Relaxed crystal structures

Sr3ZnSn3 (Imm2), relaxed in r2SCAN:
{"group": "Imm2", "cell": {"a": 4.969, "b": 4.555, "c": 20.066}, "sites": [["Sr", "2a", 0, 0, 0.993], ["Sr", "2b", 0, 0.5, 0.1736], ["Sr", "2b", 0, 0.5, 0.81], ["Zn", "2a", 0, 0, 0.5644], ["Sn", "2a", 0, 0, 0.435], ["Sn", "2b", 0, 0.5, 0.6321], ["Sn", "2b", 0, 0.5, 0.3449]]}

Sr3ZnPb2Sn (Imm2), relaxed in r2SCAN:
{"group": "Imm2", "cell": {"a": 4.998, "b": 4.621, "c": 20.213}, "sites": [["Sr", "2a", 0, 0, 0.993], ["Sr", "2b", 0, 0.5, 0.1726], ["Sr", "2b", 0, 0.5, 0.8123], ["Zn", "2a", 0, 0, 0.564], ["Sn", "2a", 0, 0, 0.4359], ["Pb", "2b", 0, 0.5, 0.6352], ["Pb", "2b", 0, 0.5, 0.3426]]}

Sr2ZnTl2Sn (P3m1), relaxed in r2SCAN:
{"group": "P3m1", "cell": {"a": 4.971, "c": 8.145}, "sites": [["Sr", "1a", 0, 0, 0.24], ["Sr", "1a", 0, 0, 0.7508], ["Zn", "1b", "1/3", "2/3", 0.0519], ["Sn", "1c", "2/3", "1/3", 0.9708], ["Tl", "1b", "1/3", "2/3", 0.4379], ["Tl", "1c", "2/3", "1/3", 0.5464]]}

Sr2ZnTl2Sn (P3m1), relaxed in r2SCAN:
{"group": "P3m1", "cell": {"a": 4.94, "c": 8.311}, "sites": [["Sr", "1a", 0, 0, 0.245], ["Sr", "1a", 0, 0, 0.7782], ["Zn", "1b", "1/3", "2/3", 0.0401], ["Tl", "1c", "2/3", "1/3", 0.9991], ["Sn", "1b", "1/3", "2/3", 0.453], ["Tl", "1c", "2/3", "1/3", 0.5821]]}

SrCdPb (P63mc), relaxed in r2SCAN:
{"group": "P6_3mc", "cell": {"a": 5.053, "c": 8.268}, "sites": [["Sr", "2a", 0, 0, 0.25], ["Cd", "2b", "1/3", "2/3", 0.0479], ["Pb", "2b", "1/3", "2/3", 0.4564]]}

Sr3Cd2Pb2 (Immm), relaxed in r2SCAN:
{"group": "Immm", "cell": {"a": 4.574, "b": 4.919, "c": 21.119}, "sites": [["Sr", "2a", 0, 0, 0], ["Sr", "4j", 0.5, 0, 0.3137], ["Cd", "4i", 0, 0, 0.4357], ["Pb", "4j", 0.5, 0, 0.1447]]}

Sr2ZnTl2Sn (Cm), relaxed in r2SCAN:
{"group": "Im", "cell": {"a": 8.101, "b": 5.045, "c": 8.499, "beta": 90.5}, "sites": [["Sr", "2a", 0.25, 0, 0.54], ["Sr", "2a", 0.7507, 0, 0.459], ["Zn", "2a", 0.0707, 0, 0.1718], ["Sn", "2a", 0.5551, 0, 0.8282], ["Tl", "2a", 0.4242, 0, 0.1617], ["Tl", "2a", 0.9626, 0, 0.8578]]}

Sr2ZnTl2Sn (P3m1), relaxed in r2SCAN:
{"group": "P3m1", "cell": {"a": 4.962, "c": 16.368}, "sites": [["Sr", "1a", 0, 0, 0.125], ["Sr", "1a", 0, 0, 0.3657], ["Sr", "1a", 0, 0, 0.6235], ["Sr", "1a", 0, 0, 0.8834], ["Zn", "1b", "1/3", "2/3", 0.0344], ["Sn", "1c", "2/3", "1/3", 0.9932], ["Sn", "1b", "1/3", "2/3", 0.2293], ["Zn", "1c", "2/3", "1/3", 0.2713], ["Tl", "1c", "2/3", "1/3", 0.4651], ["Tl", "1b", "1/3", "2/3", 0.52], ["Tl", "1b", "1/3", "2/3", 0.7283], ["Tl", "1c", "2/3", "1/3", 0.7802]]}
